Relaxed structures: Ra2YOsO6

In Ra2YOsO6, one O atom in 18 was replaced by N, S or Se. All runs used one cell of 30 atoms, in which the atoms and the lattice relaxed.

Ra2YOsO6 (Fm-3m), spin-polarized, not the ground state, relaxed in r2SCAN+D3(BJ):
{"group": "Fm-3m", "cell": {"a": 8.437}, "sites": [["O", "24e", 0, 0, 0.2657], ["Os", "4b", 0, 0, 0.5], ["Ra", "8c", 0.25, 0.25, 0.25], ["Y", "4a", 0, 0, 0]]}

Ra2YOsO6 (started in Fm-3m), spin-polarized, not the ground state, relaxed in PBE0-1/3:
{"group": "I4/mmm", "cell": {"a": 5.945, "c": 8.409}, "sites": [["O", "4e", 0, 0, 0.2666], ["O", "8h", 0.2335, 0.2335, 0.5], ["Os", "2b", 0, 0, 0.5], ["Ra", "4d", 0, 0.5, 0.25], ["Y", "2a", 0, 0, 0]]}

N substituting for O in Ra2YOsO6 (Fm-3m), 1 in 18, spin-polarized, not the ground state, relaxed in r2SCAN:
30
Lattice="0 4.2382 -4.2382 0 4.2382 4.2382 12.671 0 -4.2382" pbc="T T T"
O 8.447 4.238 -6.493
O 8.447 1.983 -4.238
N 2.38 4.238 -4.238
Os 4.116 4.238 -4.238
O 6.148 4.238 -4.238
Y 8.414 4.238 -4.238
O 10.703 4.238 -4.238
O 8.447 6.493 -4.238
O 4.25 4.238 -2.232
Ra 2.138 2.119 -2.119
Ra 6.298 2.119 -2.119
Ra 10.532 2.119 -2.119
Ra 2.138 6.357 -2.119
Ra 6.298 6.357 -2.119
Ra 10.532 6.357 -2.119
O 0.022 4.238 -1.989
O 8.447 4.238 -1.983
O 4.25 2.006 0
O 0.022 2.249 0
Os 0.016 4.238 0
O 1.983 4.238 0
Y 4.238 4.238 0
O 6.473 4.238 0
Os 8.427 4.238 0
O 10.419 4.238 0
Y 12.592 4.238 0
O 0.022 6.227 0
O 4.25 6.47 0
O 0.022 4.238 1.989
O 4.25 4.238 2.232

N substituting for O in Ra2YOsO6 (Fm-3m), 1 in 18, spin-polarized, not the ground state, relaxed in PBEsol:
30
Lattice="0 4.198 -4.198 0 4.198 4.198 12.5963 0 -4.198" pbc="T T T"
O 8.392 4.198 -6.428
O 8.392 1.968 -4.198
N 2.327 4.198 -4.198
Os 4.105 4.198 -4.198
O 6.135 4.198 -4.198
Y 8.38 4.198 -4.198
O 10.629 4.198 -4.198
O 8.392 6.428 -4.198
O 4.22 4.198 -2.225
Ra 2.1 2.099 -2.099
Ra 6.288 2.099 -2.099
Ra 10.482 2.099 -2.099
Ra 2.1 6.297 -2.099
Ra 6.288 6.297 -2.099
Ra 10.482 6.297 -2.099
O 0.016 4.198 -1.972
O 8.392 4.198 -1.968
O 4.22 1.973 0
O 0.016 2.226 0
Os 0.016 4.198 0
O 1.982 4.198 0
Y 4.212 4.198 0
O 6.425 4.198 0
Os 8.383 4.198 0
O 10.357 4.198 0
Y 12.545 4.198 0
O 0.016 6.17 0
O 4.22 6.423 0
O 0.016 4.198 1.972
O 4.22 4.198 2.225

N substituting for O in Ra2YOsO6 (Fm-3m), 1 in 18, spin-polarized, not the ground state, relaxed in r2SCAN+D3(BJ):
30
Lattice="0 4.2271 -4.2271 0 4.2271 4.2271 12.6307 0 -4.2271" pbc="T T T"
O 8.421 4.227 -6.475
O 8.421 1.979 -4.227
N 2.368 4.227 -4.227
Os 4.099 4.227 -4.227
O 6.123 4.227 -4.227
Y 8.383 4.227 -4.227
O 10.662 4.227 -4.227
O 8.421 6.475 -4.227
O 4.237 4.227 -2.223
Ra 2.139 2.114 -2.114
Ra 6.273 2.114 -2.114
Ra 10.498 2.114 -2.114
Ra 2.139 6.341 -2.114
Ra 6.273 6.341 -2.114
Ra 10.498 6.341 -2.114
O 0.025 4.227 -1.986
O 8.421 4.227 -1.979
O 4.237 2.005 0
O 0.025 2.241 0
Os 0.013 4.227 0
O 1.976 4.227 0
Y 4.225 4.227 0
O 6.454 4.227 0
Os 8.401 4.227 0
O 10.388 4.227 0
Y 12.552 4.227 0
O 0.025 6.213 0
O 4.237 6.45 0
O 0.025 4.227 1.986
O 4.237 4.227 2.223

S substituting for O in Ra2YOsO6 (Fm-3m), 1 in 18, spin-polarized, not the ground state, relaxed in r2SCAN:
30
Lattice="0 4.2457 -4.2457 0 4.2457 4.2457 13.0803 0 -4.2457" pbc="T T T"
O 8.725 4.246 -6.507
O 12.981 4.246 -6.229
O 8.725 1.985 -4.246
O 12.981 2.262 -4.246
S 2.3 4.246 -4.246
Os 4.587 4.246 -4.246
O 6.545 4.246 -4.246
Y 8.76 4.246 -4.246
O 11.026 4.246 -4.246
Os 13.018 4.246 -4.246
O 12.981 6.229 -4.246
O 8.725 6.507 -4.246
O 4.539 4.246 -2.256
O 12.981 4.246 -2.262
Ra 2.089 2.123 -2.123
Ra 6.577 2.123 -2.123
Ra 10.831 2.123 -2.123
Ra 2.089 6.369 -2.123
Ra 6.577 6.369 -2.123
Ra 10.831 6.369 -2.123
O 8.725 4.246 -1.985
O 4.539 1.989 0
O 1.989 4.246 0
Y 4.4 4.246 0
O 6.708 4.246 0
Os 8.675 4.246 0
O 10.662 4.246 0
Y 12.803 4.246 0
O 4.539 6.502 0
O 4.539 4.246 2.256

S substituting for O in Ra2YOsO6 (Fm-3m), 1 in 18, spin-polarized, not the ground state, relaxed in PBEsol (doubtful):
30
Lattice="0 4.2125 -4.2125 0 4.2125 4.2125 12.9436 0 -4.2125" pbc="T T T"
O 8.625 4.213 -6.454
O 12.858 4.213 -6.185
O 8.625 1.971 -4.213
O 12.858 2.24 -4.213
S 2.273 4.213 -4.213
Os 4.531 4.213 -4.213
O 6.481 4.213 -4.213
Y 8.67 4.213 -4.213
O 10.916 4.213 -4.213
Os 12.902 4.213 -4.213
O 12.858 6.185 -4.213
O 8.625 6.454 -4.213
O 4.49 4.213 -2.235
O 12.858 4.213 -2.24
Ra 2.069 2.106 -2.106
Ra 6.503 2.106 -2.106
Ra 10.719 2.106 -2.106
Ra 2.069 6.319 -2.106
Ra 6.503 6.319 -2.106
Ra 10.719 6.319 -2.106
O 8.625 4.213 -1.971
O 4.49 1.978 0
O 1.981 4.213 0
Y 4.347 4.213 0
O 6.619 4.213 0
Os 8.567 4.213 0
O 10.547 4.213 0
Y 12.675 4.213 0
O 4.49 6.447 0
O 4.49 4.213 2.235

S substituting for O in Ra2YOsO6 (Fm-3m), 1 in 18, spin-polarized, not the ground state, relaxed in r2SCAN+D3(BJ):
30
Lattice="0 4.2339 -4.2339 0 4.2339 4.2339 13.0397 0 -4.2339" pbc="T T T"
O 8.697 4.234 -6.487
O 12.943 4.234 -6.213
O 8.697 1.981 -4.234
O 12.943 2.255 -4.234
S 2.289 4.234 -4.234
Os 4.57 4.234 -4.234
O 6.524 4.234 -4.234
Y 8.735 4.234 -4.234
O 10.993 4.234 -4.234
Os 12.982 4.234 -4.234
O 12.943 6.213 -4.234
O 8.697 6.487 -4.234
O 12.943 4.234 -2.255
O 4.521 4.234 -2.248
Ra 2.089 2.117 -2.117
Ra 6.557 2.117 -2.117
Ra 10.799 2.117 -2.117
Ra 2.089 6.351 -2.117
Ra 6.557 6.351 -2.117
Ra 10.799 6.351 -2.117
O 8.697 4.234 -1.981
O 4.521 1.986 0
O 1.988 4.234 0
Y 4.383 4.234 0
O 6.68 4.234 0
Os 8.645 4.234 0
O 10.629 4.234 0
Y 12.764 4.234 0
O 4.521 6.481 0
O 4.521 4.234 2.248

S substituting for O in Ra2YOsO6 (Fm-3m), 1 in 18, spin-polarized, not the ground state, relaxed in PBE0-1/3:
30
Lattice="0 4.2178 -4.2178 0 4.2178 4.2178 13.0222 0 -4.2178" pbc="T T T"
O 8.688 4.218 -6.469
O 12.918 4.218 -6.183
O 8.688 1.966 -4.218
O 12.918 2.252 -4.218
S 2.288 4.218 -4.218
Os 4.58 4.218 -4.218
O 6.514 4.218 -4.218
Y 8.724 4.218 -4.218
O 10.981 4.218 -4.218
Os 12.955 4.218 -4.218
O 12.918 6.183 -4.218
O 8.688 6.469 -4.218
O 12.918 4.218 -2.252
O 4.526 4.218 -2.248
Ra 2.067 2.109 -2.109
Ra 6.551 2.109 -2.109
Ra 10.78 2.109 -2.109
Ra 2.067 6.327 -2.109
Ra 6.551 6.327 -2.109
Ra 10.78 6.327 -2.109
O 8.688 4.218 -1.966
O 4.526 1.97 0
O 1.962 4.218 0
Y 4.391 4.218 0
O 6.688 4.218 0
Os 8.639 4.218 0
O 10.61 4.218 0
Y 12.743 4.218 0
O 4.526 6.466 0
O 4.526 4.218 2.248

Se substituting for O in Ra2YOsO6 (Fm-3m), 1 in 18, spin-polarized, not the ground state, relaxed in r2SCAN:
30
Lattice="0 4.2555 -4.2555 0 4.2555 4.2555 13.2207 0 -4.2555" pbc="T T T"
O 8.829 4.256 -6.524
O 13.086 4.256 -6.243
O 8.829 1.987 -4.256
O 13.086 2.268 -4.256
Se 2.329 4.256 -4.256
Os 4.716 4.256 -4.256
O 6.665 4.256 -4.256
Y 8.865 4.256 -4.256
O 11.136 4.256 -4.256
Os 13.128 4.256 -4.256
O 13.086 6.243 -4.256
O 8.829 6.524 -4.256
O 4.657 4.256 -2.262
O 13.086 4.256 -2.268
Ra 2.023 2.128 -2.128
Ra 6.66 2.128 -2.128
Ra 10.915 2.128 -2.128
Ra 2.023 6.383 -2.128
Ra 6.66 6.383 -2.128
Ra 10.915 6.383 -2.128
O 8.829 4.256 -1.987
O 4.657 1.994 0
O 1.967 4.256 0
Y 4.484 4.256 0
O 6.8 4.256 0
Os 8.765 4.256 0
O 10.757 4.256 0
Y 12.879 4.256 0
O 4.657 6.517 0
O 4.657 4.256 2.262

Se substituting for O in Ra2YOsO6 (Fm-3m), 1 in 18, spin-polarized, not the ground state, relaxed in PBEsol:
30
Lattice="0 4.2184 -4.2184 0 4.2184 4.2184 13.1263 0 -4.2184" pbc="T T T"
O 8.764 4.218 -6.465
O 12.998 4.218 -6.198
O 8.764 1.972 -4.218
O 12.998 2.239 -4.218
Se 2.32 4.218 -4.218
Os 4.681 4.218 -4.218
O 6.629 4.218 -4.218
Y 8.803 4.218 -4.218
O 11.057 4.218 -4.218
Os 13.042 4.218 -4.218
O 12.998 6.198 -4.218
O 8.764 6.465 -4.218
O 4.636 4.218 -2.242
O 12.998 4.218 -2.239
Ra 1.967 2.109 -2.109
Ra 6.617 2.109 -2.109
Ra 10.835 2.109 -2.109
Ra 1.967 6.328 -2.109
Ra 6.617 6.328 -2.109
Ra 10.835 6.328 -2.109
O 8.764 4.218 -1.972
O 4.636 1.976 0
O 1.963 4.218 0
Y 4.449 4.218 0
O 6.741 4.218 0
Os 8.698 4.218 0
O 10.676 4.218 0
Y 12.786 4.218 0
O 4.636 6.461 0
O 4.636 4.218 2.242

Se substituting for O in Ra2YOsO6 (Fm-3m), 1 in 18, spin-polarized, not the ground state, relaxed in PBE0-1/3:
30
Lattice="0 4.2267 -4.2267 0 4.2267 4.2267 13.1846 0 -4.2267" pbc="T T T"
O 8.811 4.227 -6.485
O 13.039 4.227 -6.198
O 8.811 1.968 -4.227
O 13.039 2.256 -4.227
Se 2.334 4.227 -4.227
Os 4.727 4.227 -4.227
O 6.653 4.227 -4.227
Y 8.843 4.227 -4.227
O 11.107 4.227 -4.227
Os 13.079 4.227 -4.227
O 13.039 6.198 -4.227
O 8.811 6.485 -4.227
O 4.665 4.227 -2.253
O 13.039 4.227 -2.256
Ra 1.971 2.113 -2.113
Ra 6.646 2.113 -2.113
Ra 10.874 2.113 -2.113
Ra 1.971 6.34 -2.113
Ra 6.646 6.34 -2.113
Ra 10.874 6.34 -2.113
O 8.811 4.227 -1.968
O 4.665 1.973 0
O 1.923 4.227 0
Y 4.498 4.227 0
O 6.803 4.227 0
Os 8.748 4.227 0
O 10.725 4.227 0
Y 12.839 4.227 0
O 4.665 6.48 0
O 4.665 4.227 2.253
